Relaxed structures from a DFT study of interstitial H in amorphous In-Ga-Zn oxide (In:Ga:Zn = 3:1:2)

They can include metastable forms and reference structures, such as a clean host or a free molecule. Learned potentials proposed many of the starting structures, and made any amorphous part.

A periodic cell (Ga12HIn36O96Zn24, charge +1), relaxed in r2SCAN:
169
Lattice="12.9333 0 0 0 12.9333 0 0 0 12.9333" pbc="T T T"
O 4.842 8.462 0.039
O 7.123 6.633 0.217
O 7.992 4.033 0.301
O 7.109 10.608 0.296
O 7.689 0.691 0.618
Zn 3.313 2.519 0.586
Ga 1.126 4.909 0.565
In 6.09 4.725 0.818
O 12.278 5.183 0.796
O 10.353 3.021 0.92
O 10.709 12.669 0.854
O 4.302 5.605 1.055
In 8.917 11.57 1.06
O 0.188 0.613 1.25
Zn 8.531 7.66 1.272
Ga 12.79 11.726 1.264
O 1.801 6.541 1.374
In 1.312 8.694 1.397
Zn 5.968 9.286 1.354
O 12.131 8.405 1.463
O 2.009 3.633 1.569
O 9.679 9.635 1.602
Zn 11.635 6.556 1.893
O 1.655 10.964 1.91
O 3.126 0.986 2.044
In 3.599 11.816 1.977
O 5.598 12.6 2.094
In 10.894 1.385 2.189
In 8.993 4.256 2.222
O 9.697 6.363 2.198
Ga 7.277 0.997 2.48
O 7.203 8.367 2.592
In 3.124 5.335 2.744
Ga 11.126 9.434 2.696
O 8.801 2.133 2.773
O 4.762 10.072 2.761
O 12.189 10.881 2.845
In 1.252 1.416 2.911
O 6.953 4.889 2.869
O 8.049 12.168 2.931
O 12.447 2.418 3.294
Zn 4.181 1.913 3.429
O 6.073 1.997 3.433
O 1.624 8.652 3.475
O 4.256 6.847 3.737
In 6.222 11.307 3.712
In 6.391 6.775 3.794
O 10.667 0.213 3.904
O 4.152 3.879 3.932
O 10.353 4.292 3.899
O 12.149 6.427 3.859
Zn 8.457 8.897 4.016
In 1.039 10.722 4.129
In 12.467 4.235 4.214
O 1.526 5.193 4.21
In 3.699 8.806 4.226
O 10.436 8.819 4.275
In 10.134 6.356 4.424
O 0.663 12.775 4.489
O 2.467 1.851 4.603
Zn 9.303 2.465 4.636
In 6.22 3.671 4.726
O 3.088 10.731 4.824
In 9.06 12.173 4.814
O 8.269 7.098 4.884
In 0.82 7.269 4.962
O 7.749 10.389 5.021
O 8.04 0.91 5.313
In 2.558 3.764 5.433
O 5.54 8.412 5.368
O 5.502 12.277 5.414
In 11.816 0.53 5.619
O 6.125 5.616 5.639
O 8.17 3.764 5.694
Zn 11.199 9.875 5.719
O 0.19 9.642 5.756
Zn 1.862 0.509 5.906
O 10.703 2.242 5.997
O 2.588 7.674 6.016
O 0.356 3.793 6.242
Ga 4.11 11.397 6.217
In 4.433 6.662 6.273
O 10.545 11.694 6.259
O 5.504 2.659 6.525
In 8.024 5.713 6.638
O 10.318 5.884 6.555
In 6.514 0.853 6.675
In 6.806 9.296 6.746
O 3.517 4.85 6.848
O 12.863 6.836 6.913
O 2.888 12.389 7.099
O 0.247 0.726 7.26
O 2.898 2.262 7.353
In 9.273 2.779 7.381
In 12.072 4.916 7.538
O 4.9 10.296 7.52
Zn 10.907 7.461 7.595
O 10.92 9.331 7.593
Zn 0.928 2.498 7.653
O 7.659 7.57 7.676
Zn 0.219 9.837 7.699
Ga 4.42 3.476 7.812
Zn 1.662 7.125 7.823
O 7.748 10.656 8.044
O 8.066 1.281 8.076
O 4.468 7.509 8.227
In 9.857 11.016 8.196
O 5.33 0.138 8.322
Ga 3.58 0.752 8.288
O 8.439 4.481 8.378
O 10.972 3.403 8.695
O 5.37 4.783 8.76
O 1.608 8.844 8.782
In 3.632 9.314 8.94
O 2.354 5.873 9.132
Zn 0.448 12.73 9.057
O 12.759 10.943 9.214
In 6.062 11.303 9.192
Ga 4.178 6.051 9.32
O 10.025 6.887 9.284
O 0.924 3.266 9.443
Ga 8.258 7.394 9.387
O 12.461 5.683 9.531
O 2.275 0.464 9.574
O 4.167 2.545 9.61
Zn 9.926 4.837 9.596
O 9.936 12.42 9.593
Zn 6.987 4.3 9.675
In 8.286 0.851 10.046
Zn 11.959 2.474 10.106
Ga 1.105 5.013 10.161
Zn 2.348 2.356 10.331
O 5.185 9.708 10.327
O 7.46 6.077 10.461
O 2.645 10.709 10.569
O 12.554 0.671 10.722
O 7.08 2.612 10.656
Zn 11.383 6.805 10.739
O 7.868 8.685 10.666
In 0.775 9.739 10.748
O 7.181 12.108 10.784
O 4.515 6.581 11.017
Ga 5.321 2.314 11.099
O 12.196 8.412 11.226
Zn 7.995 10.448 11.347
O 4.959 0.543 11.405
O 9.765 1.522 11.356
In 3.048 12.621 11.387
O 10.303 5.103 11.498
In 6.19 7.69 11.526
In 10.896 12.584 11.503
O 12.617 3.18 11.849
O 1.834 5.247 11.833
H 8.994 8.108 11.765
Zn 3.817 9.783 11.965
O 9.742 10.871 12.018
O 2.305 1.55 12.117
Zn 8.528 5.667 12.133
Zn 0.386 1.474 12.441
O 9.612 7.716 12.434
O 2.093 8.677 12.405
O 12.589 10.904 12.543
In 3.254 6.816 12.642
Zn 8.653 2.261 12.741
O 4.986 3.109 12.75
Ga 11.274 4.043 12.674
In 11.033 9.333 12.656
In 6.043 12.426 12.831
O 4.023 11.495 12.905

A periodic cell (Ga12HIn36O96Zn24, charge +1), relaxed in HSE06:
169
Lattice="12.9333 0 0 0 12.9333 0 0 0 12.9333" pbc="T T T"
O 4.899 8.47 0.032
O 7.133 6.582 0.205
O 7.983 4.01 0.317
O 7.135 10.645 0.299
Ga 1.139 4.915 0.548
O 7.626 0.736 0.622
Zn 3.286 2.491 0.574
O 10.544 12.842 0.738
In 6.09 4.693 0.823
O 12.296 5.202 0.769
O 10.352 3.045 0.933
O 4.331 5.618 1.043
In 8.925 11.59 1.056
O 0.186 0.531 1.266
Zn 8.533 7.593 1.266
Ga 0.086 11.632 1.296
O 1.827 6.522 1.382
In 1.316 8.632 1.428
Zn 6 9.303 1.364
O 2.043 3.664 1.541
O 12.144 8.388 1.496
O 9.75 9.712 1.604
Zn 11.637 6.542 1.9
O 1.764 10.928 1.97
In 3.658 11.817 1.984
O 3.107 0.966 2.068
O 5.611 12.606 2.114
In 10.884 1.377 2.186
In 8.988 4.239 2.234
O 9.705 6.327 2.209
Ga 7.266 1.006 2.484
O 7.239 8.34 2.578
In 3.15 5.32 2.722
Ga 11.168 9.46 2.709
O 8.801 2.129 2.775
O 4.808 10.076 2.79
O 12.278 10.868 2.848
In 1.231 1.339 2.945
O 6.951 4.886 2.868
O 8.052 12.175 2.923
O 12.464 2.422 3.222
Zn 4.17 1.917 3.431
O 6.066 2.015 3.432
O 1.622 8.626 3.503
O 4.275 6.849 3.705
In 6.239 11.329 3.733
In 6.402 6.77 3.79
O 10.685 0.197 3.896
O 4.151 3.881 3.929
O 10.354 4.275 3.91
O 12.153 6.382 3.868
Zn 8.478 8.889 4.013
In 12.461 4.197 4.201
O 1.531 5.161 4.182
In 3.72 8.79 4.225
In 1.073 10.704 4.186
O 10.457 8.839 4.271
In 10.146 6.33 4.424
O 0.667 12.763 4.518
O 2.442 1.861 4.604
Zn 9.276 2.442 4.647
In 6.214 3.674 4.729
O 3.107 10.691 4.849
In 9.061 12.179 4.794
O 8.29 7.077 4.869
In 0.865 7.172 4.934
O 7.751 10.384 5.01
O 8.007 0.882 5.29
In 2.558 3.761 5.412
O 5.549 8.388 5.37
O 5.496 12.28 5.418
In 11.798 0.494 5.64
O 6.133 5.617 5.633
O 8.162 3.765 5.698
Zn 11.203 9.879 5.742
O 0.188 9.741 5.814
Zn 1.852 0.531 5.937
O 10.674 2.191 6.001
O 2.603 7.637 5.989
O 0.33 3.811 6.23
Ga 4.114 11.398 6.227
In 4.444 6.65 6.274
O 10.511 11.706 6.257
O 5.484 2.66 6.517
In 8.03 5.721 6.624
O 10.322 5.903 6.557
In 6.501 0.868 6.663
In 6.801 9.291 6.737
O 3.517 4.839 6.816
O 12.876 6.851 6.883
O 2.9 12.398 7.098
O 0.226 0.734 7.27
O 2.872 2.256 7.35
In 9.283 2.802 7.38
In 12.076 4.956 7.523
O 4.901 10.287 7.51
Zn 0.903 2.517 7.65
Zn 10.885 7.489 7.596
O 10.868 9.355 7.603
O 7.66 7.572 7.671
Zn 0.263 9.89 7.73
Ga 4.391 3.468 7.802
Zn 1.666 7.159 7.808
O 8.045 1.328 8.047
O 7.726 10.645 8.034
O 4.457 7.502 8.211
In 9.812 11.033 8.181
O 5.327 0.135 8.308
Ga 3.575 0.757 8.3
O 8.444 4.503 8.361
O 10.981 3.436 8.668
O 5.316 4.765 8.774
O 1.644 8.861 8.791
In 3.651 9.309 8.94
O 2.346 5.87 9.101
Zn 0.425 12.736 9.083
In 6.06 11.309 9.178
Ga 4.158 6.062 9.316
O 10.017 6.91 9.292
O 12.776 10.939 9.259
Ga 8.248 7.405 9.389
O 0.911 3.274 9.452
O 12.46 5.7 9.515
O 2.272 0.437 9.58
O 4.13 2.516 9.596
Zn 6.97 4.307 9.627
Zn 9.938 4.863 9.579
O 9.867 12.442 9.563
In 8.214 0.885 10.01
Zn 11.943 2.503 10.115
Ga 1.104 5.03 10.142
Zn 2.311 2.322 10.335
O 5.159 9.763 10.304
O 7.456 6.073 10.445
O 7.017 2.623 10.6
O 2.621 10.703 10.634
O 12.492 0.668 10.727
Zn 11.388 6.828 10.734
O 7.838 8.684 10.673
In 0.773 9.748 10.788
O 7.174 12.116 10.767
O 4.497 6.635 10.996
Ga 5.285 2.318 11.089
O 9.698 1.598 11.275
O 12.208 8.419 11.259
Zn 8.011 10.459 11.35
O 4.949 0.548 11.414
In 3.061 12.606 11.39
O 10.308 5.11 11.495
In 6.21 7.649 11.547
In 10.781 12.673 11.475
O 1.826 5.271 11.814
H 8.992 8.123 11.799
O 12.594 3.149 11.875
Zn 3.837 9.783 11.984
O 9.777 10.882 11.992
O 2.273 1.504 12.121
Zn 8.513 5.606 12.11
Zn 0.35 1.427 12.453
O 9.613 7.757 12.468
O 2.131 8.655 12.466
In 3.273 6.817 12.646
O 12.679 10.812 12.632
O 4.953 3.118 12.734
Ga 11.275 4.056 12.682
In 11.05 9.359 12.681
Zn 8.683 2.236 12.777
In 6.052 12.44 12.824
O 4.055 11.506 12.917

A periodic cell (Ga12HIn36O96Zn24, charge +1), relaxed in r2SCAN:
169
Lattice="12.9333 0 0 0 12.9333 0 0 0 12.9333" pbc="T T T"
O 7.15 6.759 0.163
O 8.045 4.18 0.298
O 7.099 10.634 0.345
O 5.17 2.958 0.444
O 7.688 0.715 0.6
Ga 1.118 5.001 0.558
Zn 3.303 2.512 0.79
O 10.339 3.017 0.904
In 6.145 4.847 0.88
O 4.331 5.701 0.933
O 10.697 12.674 0.941
O 12.242 5.133 1.046
In 8.893 11.611 1.091
Zn 11.189 6.775 1.151
Zn 8.52 7.772 1.195
O 0.135 0.655 1.324
O 1.823 6.607 1.349
Zn 5.92 9.264 1.29
Ga 12.685 11.772 1.259
O 12.133 8.503 1.355
In 1.303 8.721 1.401
O 1.982 3.749 1.589
O 9.639 9.65 1.61
O 1.599 11.012 1.888
In 3.592 11.784 2.01
O 5.603 12.596 2.101
O 3.088 0.943 2.173
In 10.946 1.445 2.187
In 9 4.311 2.209
O 9.598 6.434 2.236
Ga 7.294 1.063 2.429
In 3.201 5.391 2.645
O 7.189 8.423 2.56
Ga 11.148 9.428 2.652
O 4.777 10.062 2.737
O 8.785 2.215 2.806
O 6.969 4.955 2.882
O 12.123 10.94 2.874
In 1.22 1.34 3.046
O 8.101 12.291 2.994
O 12.53 2.58 3.213
In 12.544 4.634 3.274
Zn 4.231 1.833 3.52
O 1.636 8.712 3.461
O 6.129 1.868 3.563
O 4.301 6.842 3.715
In 6.266 11.308 3.67
O 4.138 3.839 3.796
O 10.456 4.376 3.785
O 12.186 6.664 3.826
In 6.449 6.86 3.827
Zn 8.507 8.962 3.903
O 10.653 0.588 4.091
O 1.521 5.328 4.055
In 1.017 10.735 4.104
In 3.704 8.836 4.198
O 10.45 8.89 4.252
In 10.202 6.472 4.357
Zn 9.561 2.625 4.586
In 6.291 3.685 4.592
O 0.593 12.784 4.575
O 2.539 1.772 4.73
O 3.104 10.847 4.715
O 8.31 7.193 4.913
In 9.135 12.259 4.853
O 7.833 10.449 4.959
In 0.847 7.339 5.061
In 2.4 3.804 5.184
O 5.607 8.423 5.273
O 5.567 12.213 5.441
O 8.226 3.777 5.598
O 6.141 5.583 5.613
Zn 11.233 9.868 5.723
In 11.849 0.671 5.806
O 8.348 0.944 5.802
O 0.234 9.603 5.761
O 2.717 7.856 5.923
Zn 1.838 0.455 5.976
In 4.348 6.569 6.096
O 10.816 2.529 6.159
Ga 4.124 11.338 6.181
O 5.569 2.533 6.259
O 0.619 3.589 6.303
O 10.644 11.728 6.277
O 10.275 5.854 6.462
O 3.504 4.747 6.603
In 8.05 5.709 6.597
In 6.918 9.273 6.61
In 6.513 0.75 6.723
In 11.793 4.41 6.914
O 12.83 6.614 6.876
O 2.885 12.295 7.117
In 9.059 2.659 7.324
O 0.362 0.815 7.364
Ga 4.57 3.493 7.417
O 4.879 10.145 7.422
Zn 11.071 7.31 7.62
O 10.928 9.241 7.559
O 7.478 7.5 7.722
Zn 0.276 9.83 7.691
Zn 1.27 2.585 7.786
O 3.247 2.255 7.852
O 7.774 10.631 7.962
O 4.661 7.193 8.121
H 5.632 7.256 8.228
In 9.919 10.947 8.206
O 7.682 1.56 8.342
O 8.465 4.467 8.331
Ga 3.609 0.519 8.364
Zn 1.082 6.839 8.393
O 5.343 12.898 8.367
O 11.01 3.401 8.692
O 5.41 4.511 8.681
In 3.63 8.94 8.686
O 1.591 8.709 8.816
O 2.375 5.556 9.144
O 12.808 11 9.131
Zn 0.511 12.792 9.146
In 6.049 11.061 9.157
O 10.023 6.885 9.255
Ga 8.266 7.387 9.39
Zn 10.039 4.865 9.489
O 0.929 3.15 9.587
O 12.587 5.927 9.617
O 9.85 12.411 9.558
O 2.356 0.555 9.702
Zn 7.073 4.178 9.663
Ga 4.063 5.189 9.764
In 8.146 0.766 10.137
Zn 11.994 2.482 10.08
Ga 1.005 4.89 10.246
O 4.985 9.532 10.171
O 7.46 6.04 10.434
Zn 2.463 2.419 10.507
O 7.697 8.744 10.507
O 3.994 3.534 10.741
O 2.543 10.867 10.667
O 12.531 0.706 10.778
Zn 11.33 6.882 10.803
In 0.76 9.837 10.763
O 7.031 11.997 10.788
O 7.059 2.675 10.938
O 4.446 6.556 10.905
O 12.082 8.612 11.02
O 9.669 1.457 11.38
In 6.14 7.635 11.426
Zn 7.936 10.362 11.431
O 4.91 0.738 11.504
O 10.346 5.043 11.452
In 10.858 12.601 11.49
In 3.024 12.685 11.55
Ga 5.329 2.53 11.577
O 1.734 5.398 11.85
Zn 3.76 9.818 11.85
O 12.674 3.264 11.892
O 9.656 10.937 12.031
Zn 8.622 5.823 12.094
O 2.281 1.56 12.309
O 2.035 8.726 12.381
Zn 0.364 1.52 12.503
O 12.481 11.02 12.502
In 3.223 6.902 12.564
O 10.003 7.469 12.608
In 10.955 9.385 12.553
Zn 8.539 2.373 12.656
Ga 11.266 4.032 12.68
In 6.019 12.457 12.831
O 4.817 8.503 12.853
O 4.078 11.478 12.928

A periodic cell (Ga12HIn36O96Zn24, charge +1), relaxed in HSE06:
169
Lattice="12.9333 0 0 0 12.9333 0 0 0 12.9333" pbc="T T T"
O 4.103 11.494 0.009
O 7.171 6.738 0.161
O 8.041 4.173 0.309
O 7.113 10.652 0.346
O 5.159 2.977 0.435
O 7.645 0.737 0.61
Ga 1.14 4.995 0.551
Zn 3.299 2.495 0.797
O 10.343 3.034 0.921
In 6.153 4.839 0.892
O 4.355 5.712 0.943
O 10.605 12.754 0.871
O 12.267 5.14 1.038
In 8.893 11.609 1.09
Zn 11.204 6.783 1.154
Zn 8.541 7.752 1.199
O 0.128 0.604 1.338
Zn 5.939 9.272 1.304
Ga 12.846 11.708 1.262
O 1.849 6.587 1.354
O 12.15 8.505 1.376
In 1.31 8.664 1.419
O 2.007 3.759 1.582
O 9.672 9.676 1.606
O 1.658 10.994 1.905
In 3.625 11.787 2.012
O 5.608 12.585 2.122
O 3.072 0.927 2.203
In 10.936 1.428 2.168
In 9.001 4.302 2.21
O 9.617 6.408 2.233
Ga 7.289 1.067 2.438
In 3.219 5.379 2.643
O 7.218 8.411 2.564
Ga 11.165 9.453 2.657
O 8.778 2.219 2.803
O 4.79 10.064 2.759
O 6.972 4.954 2.881
O 12.17 10.946 2.853
O 8.099 12.291 2.994
In 1.2 1.316 3.058
O 12.534 2.578 3.157
In 12.545 4.622 3.246
Zn 4.211 1.847 3.535
O 1.626 8.705 3.473
O 6.114 1.881 3.551
O 4.322 6.838 3.702
In 6.267 11.314 3.689
O 4.127 3.844 3.813
O 10.469 4.368 3.782
O 12.194 6.636 3.826
In 6.466 6.858 3.822
Zn 8.527 8.956 3.932
O 1.517 5.311 4.034
O 10.646 0.611 4.094
In 1.028 10.73 4.114
In 3.711 8.818 4.196
O 10.477 8.907 4.248
In 10.221 6.46 4.347
Zn 9.593 2.632 4.565
In 6.288 3.683 4.586
O 0.582 12.777 4.584
O 2.492 1.8 4.733
O 3.093 10.8 4.739
In 9.125 12.275 4.842
O 8.336 7.162 4.896
In 0.856 7.301 5.048
O 7.821 10.453 4.959
In 2.373 3.815 5.188
O 5.621 8.411 5.27
O 5.527 12.203 5.441
O 8.225 3.773 5.57
O 6.159 5.579 5.599
In 11.822 0.634 5.825
O 8.291 0.914 5.803
O 0.235 9.684 5.791
Zn 11.229 9.855 5.791
O 2.725 7.811 5.883
Zn 1.812 0.477 5.985
In 4.362 6.549 6.069
O 10.771 2.483 6.198
Ga 4.101 11.318 6.196
O 5.578 2.536 6.263
O 0.597 3.661 6.335
O 10.612 11.758 6.279
O 10.289 5.829 6.448
O 3.509 4.74 6.58
In 8.065 5.707 6.579
In 6.904 9.275 6.615
In 6.464 0.728 6.716
In 11.721 4.348 6.908
O 12.822 6.75 6.871
O 2.846 12.279 7.11
In 8.964 2.63 7.268
O 0.338 0.842 7.364
Ga 4.551 3.48 7.406
O 4.863 10.13 7.422
O 10.566 9.209 7.481
Zn 11.048 7.341 7.605
Zn 0.582 9.936 7.644
O 7.478 7.492 7.712
O 3.216 2.243 7.806
Zn 1.243 2.619 7.801
O 7.685 10.666 7.951
O 4.738 7.17 8.078
H 5.712 7.227 8.15
In 9.806 10.969 8.176
Ga 3.558 0.518 8.35
O 7.646 1.525 8.329
O 8.462 4.44 8.298
Zn 1.082 6.878 8.381
O 5.287 12.893 8.35
O 11.043 3.432 8.716
O 5.385 4.479 8.682
In 3.72 8.867 8.706
O 1.696 8.727 8.81
O 2.405 5.592 9.13
O 12.905 10.978 9.087
In 6.006 11.091 9.162
Zn 0.483 12.808 9.163
O 10.02 6.87 9.253
Ga 8.269 7.391 9.38
Zn 10.024 4.862 9.487
O 0.945 3.188 9.613
Zn 7.065 4.179 9.639
O 12.632 5.99 9.637
O 9.814 12.392 9.56
O 2.351 0.562 9.715
Ga 4.069 5.182 9.776
In 8.123 0.768 10.124
Zn 12.012 2.512 10.11
Ga 1.041 4.94 10.23
O 4.973 9.577 10.183
O 7.478 6.033 10.422
Zn 2.448 2.42 10.542
O 7.685 8.734 10.506
O 3.985 3.533 10.747
O 12.487 0.694 10.784
Zn 11.332 6.91 10.791
In 0.761 9.853 10.771
O 2.513 10.887 10.759
O 7.016 12.005 10.78
O 7.038 2.679 10.92
O 4.46 6.57 10.894
O 12.099 8.639 11.037
O 9.622 1.474 11.354
In 6.168 7.61 11.445
Zn 7.94 10.371 11.418
O 4.912 0.744 11.525
O 10.363 5.042 11.46
In 10.796 12.639 11.514
Ga 5.325 2.536 11.579
In 3.044 12.694 11.559
O 1.762 5.396 11.85
O 12.666 3.231 11.932
Zn 3.763 9.821 11.883
O 9.668 10.925 12.022
Zn 8.631 5.799 12.09
O 2.268 1.534 12.326
O 2.065 8.7 12.422
Zn 0.348 1.481 12.516
O 12.507 10.998 12.536
In 3.255 6.897 12.572
O 10.029 7.487 12.617
In 10.973 9.4 12.57
Zn 8.519 2.366 12.661
Ga 11.272 4.036 12.694
O 4.857 8.499 12.849
In 6.028 12.462 12.838

A periodic cell (Ga12HIn36O96Zn24, charge +1), relaxed in r2SCAN:
169
Lattice="12.9333 0 0 0 12.9333 0 0 0 12.9333" pbc="T T T"
O 7.153 6.743 0.178
O 7.998 4.142 0.326
O 7.076 10.639 0.35
O 5.139 2.951 0.416
Ga 1.071 4.985 0.433
O 7.684 0.707 0.618
Zn 3.276 2.497 0.768
O 10.313 2.993 0.934
In 6.111 4.827 0.895
O 4.31 5.714 0.909
O 12.216 5.114 1.012
O 10.694 12.645 0.965
In 8.881 11.588 1.1
Zn 11.187 6.765 1.173
Zn 8.512 7.759 1.2
O 0.137 0.621 1.338
O 1.782 6.6 1.28
Zn 5.911 9.271 1.31
Ga 12.642 11.757 1.268
O 12.129 8.505 1.353
In 1.295 8.725 1.388
O 1.962 3.776 1.49
O 9.613 9.615 1.617
O 1.608 10.984 1.921
In 3.578 11.798 1.978
O 5.585 12.598 2.092
O 3.07 0.948 2.168
In 10.919 1.422 2.213
In 8.979 4.292 2.219
O 9.573 6.419 2.232
Ga 7.284 1.048 2.445
In 3.151 5.39 2.6
O 7.158 8.409 2.578
Ga 11.126 9.403 2.657
O 8.774 2.191 2.833
O 4.746 10.077 2.75
O 6.945 4.94 2.893
O 12.121 10.903 2.879
O 8.083 12.266 3.003
In 1.203 1.3 3.065
O 12.517 2.547 3.209
In 12.505 4.598 3.204
Zn 4.214 1.846 3.509
O 1.657 8.665 3.457
O 6.111 1.872 3.562
O 12.133 6.654 3.714
O 4.265 6.827 3.727
In 6.241 11.316 3.677
O 4.109 3.851 3.767
O 10.435 4.357 3.786
In 6.429 6.839 3.831
Zn 8.484 8.944 3.916
O 1.468 5.293 3.997
O 10.663 0.502 4.087
In 1.015 10.706 4.117
In 3.698 8.809 4.198
O 10.426 8.869 4.258
In 10.182 6.445 4.367
Zn 9.499 2.586 4.622
In 6.287 3.682 4.606
O 0.607 12.753 4.591
O 2.531 1.775 4.727
O 3.079 10.735 4.828
O 8.291 7.176 4.922
In 9.124 12.217 4.871
In 0.773 7.295 4.95
O 7.79 10.424 4.972
In 2.391 3.817 5.166
O 5.551 8.406 5.315
O 5.547 12.228 5.441
O 8.218 3.773 5.64
O 6.151 5.576 5.624
O 0.218 9.551 5.728
Zn 11.218 9.816 5.741
In 11.837 0.642 5.807
O 8.34 0.94 5.751
Zn 1.839 0.465 5.989
O 2.581 7.637 6.033
O 10.82 2.511 6.122
In 4.392 6.581 6.135
Ga 4.133 11.339 6.217
O 5.55 2.544 6.264
O 0.634 3.572 6.3
O 10.639 11.685 6.293
O 10.31 5.86 6.476
O 3.498 4.762 6.589
In 8.072 5.714 6.625
In 6.898 9.27 6.64
In 6.528 0.777 6.709
O 12.89 6.565 6.842
In 11.811 4.396 6.903
O 2.901 12.322 7.131
O 0.352 0.81 7.362
In 9.124 2.692 7.383
Ga 4.558 3.512 7.421
O 4.917 10.188 7.478
O 11.015 9.203 7.597
O 7.436 7.498 7.731
Zn 0.255 9.776 7.684
Zn 1.26 2.576 7.799
Zn 1.637 6.921 7.787
Zn 11.219 7.242 7.756
O 3.239 2.279 7.854
O 7.819 10.612 7.978
O 4.6 7.308 8.141
In 9.977 10.907 8.24
O 7.731 1.546 8.318
H 5.564 7.311 8.293
O 5.363 0.008 8.373
Ga 3.622 0.555 8.37
O 8.506 4.504 8.367
O 10.986 3.307 8.658
O 5.39 4.555 8.674
O 1.637 8.714 8.745
In 3.647 9.103 8.841
O 2.369 5.648 9.05
O 12.813 10.988 9.122
Zn 0.494 12.787 9.133
In 6.115 11.117 9.162
O 9.978 6.931 9.275
Ga 8.23 7.39 9.399
Zn 10.181 4.887 9.483
O 0.914 3.25 9.568
O 12.27 5.781 9.574
O 9.864 12.394 9.569
O 2.334 0.589 9.685
Zn 7.077 4.212 9.654
Ga 4.032 5.219 9.759
In 8.17 0.79 10.133
Zn 12.023 2.501 10.092
Ga 0.92 5.074 10.057
O 5.091 9.594 10.247
O 7.396 6.056 10.445
Zn 2.385 2.482 10.541
O 7.718 8.731 10.557
O 2.615 10.814 10.561
O 3.957 3.567 10.73
In 0.787 9.81 10.717
O 12.536 0.699 10.77
O 7.066 12.03 10.811
O 7.039 2.688 10.909
O 4.408 6.607 10.881
Zn 11.242 6.907 10.854
O 12.115 8.596 11.018
O 9.669 1.444 11.409
Zn 7.936 10.365 11.441
O 4.909 0.745 11.47
Ga 5.308 2.546 11.543
O 10.247 4.956 11.477
In 6.133 7.643 11.454
In 10.864 12.59 11.489
In 3.033 12.68 11.478
O 1.631 5.487 11.722
O 12.657 3.216 11.939
Zn 3.786 9.828 11.884
O 9.663 10.924 12.048
Zn 8.571 5.771 12.088
O 2.27 1.532 12.289
O 2.042 8.772 12.37
Zn 0.354 1.479 12.524
In 3.184 6.909 12.537
In 10.978 9.378 12.544
O 12.491 11.02 12.5
O 10.051 7.447 12.583
Zn 8.529 2.357 12.674
Ga 11.224 3.989 12.678
In 6.018 12.478 12.819
O 4.803 8.493 12.886
O 4.054 11.507 12.9
